Relaxed crystal structures

BaYCuFeO5 (P4/nmm), relaxed in r2SCAN+U:
{"group": "P4/nmm", "origin": 2, "cell": {"a": 5.481, "c": 7.645}, "sites": [["Ba", "2a", 0.75, 0.25, 0], ["Y", "2b", 0.75, 0.25, 0.5], ["Fe", "2c", 0.25, 0.25, 0.2572], ["Cu", "2c", 0.25, 0.25, 0.7138], ["O", "2c", 0.25, 0.25, 0.0136], ["O", "8j", 0.4982, 0.4982, 0.3156]]}

BaLaAgFeO5 (P4/nmm), relaxed in r2SCAN+U:
{"group": "P4/nmm", "origin": 2, "cell": {"a": 5.753, "c": 7.864}, "sites": [["Ba", "2a", 0.75, 0.25, 0], ["La", "2b", 0.75, 0.25, 0.5], ["Fe", "2c", 0.25, 0.25, 0.2524], ["Ag", "2c", 0.25, 0.25, 0.7145], ["O", "2c", 0.25, 0.25, 0.0175], ["O", "8j", 0.4848, 0.4848, 0.307]]}

SrCa2CuFe2O7 (P4/mmm), relaxed in r2SCAN+U:
{"group": "P4/mmm", "cell": {"a": 3.86, "c": 10.553}, "sites": [["Sr", "1a", 0, 0, 0], ["Ca", "2g", 0, 0, 0.3486], ["Fe", "2h", 0.5, 0.5, 0.1795], ["Cu", "1d", 0.5, 0.5, 0.5], ["O", "1c", 0.5, 0.5, 0], ["O", "4i", 0, 0.5, 0.2074], ["O", "2e", 0, 0.5, 0.5]]}

Ca3CuFe2O7 (Pmc21), relaxed in r2SCAN+U:
{"group": "Pmc2_1", "cell": {"a": 10.596, "b": 5.397, "c": 5.448}, "sites": [["Ca", "2a", 0, 0.7245, 0.03], ["Ca", "4c", 0.3494, 0.7542, 0.9732], ["Fe", "4c", 0.1717, 0.7658, 0.5009], ["Cu", "2b", 0.5, 0.7512, 0.4715], ["O", "2a", 0, 0.8392, 0.4752], ["O", "4c", 0.1718, 0.4726, 0.2785], ["O", "4c", 0.2249, 0.0234, 0.7297], ["O", "2b", 0.5, 0.5056, 0.216], ["O", "2b", 0.5, -0.0072, 0.7277]]}

SrLuCuFeO5 (P4mm), relaxed in r2SCAN+U:
{"group": "P4mm", "cell": {"a": 3.791, "c": 7.673}, "sites": [["Sr", "1a", 0, 0, 0.97], ["Lu", "1a", 0, 0, 0.5218], ["Fe", "1b", 0.5, 0.5, 0.2764], ["Cu", "1b", 0.5, 0.5, 0.7341], ["O", "1b", 0.5, 0.5, 0.0348], ["O", "2c", 0.5, 0, 0.3524], ["O", "2c", 0.5, 0, 0.7147]]}

BaCa2CuFe2O7 (P4/mmm), relaxed in r2SCAN+U:
{"group": "P4/mmm", "cell": {"a": 3.889, "c": 10.654}, "sites": [["Ba", "1a", 0, 0, 0], ["Ca", "2g", 0, 0, 0.3503], ["Fe", "2h", 0.5, 0.5, 0.1812], ["Cu", "1d", 0.5, 0.5, 0.5], ["O", "1c", 0.5, 0.5, 0], ["O", "4i", 0, 0.5, 0.2111], ["O", "2e", 0, 0.5, 0.5]]}

SrErCuFeO5 (P4mm), relaxed in r2SCAN+U:
{"group": "P4mm", "cell": {"a": 3.797, "c": 7.672}, "sites": [["Sr", "1a", 0, 0, 0.97], ["Er", "1a", 0, 0, 0.5208], ["Fe", "1b", 0.5, 0.5, 0.2741], ["Cu", "1b", 0.5, 0.5, 0.7338], ["O", "1b", 0.5, 0.5, 0.0326], ["O", "2c", 0.5, 0, 0.349], ["O", "2c", 0.5, 0, 0.7142]]}
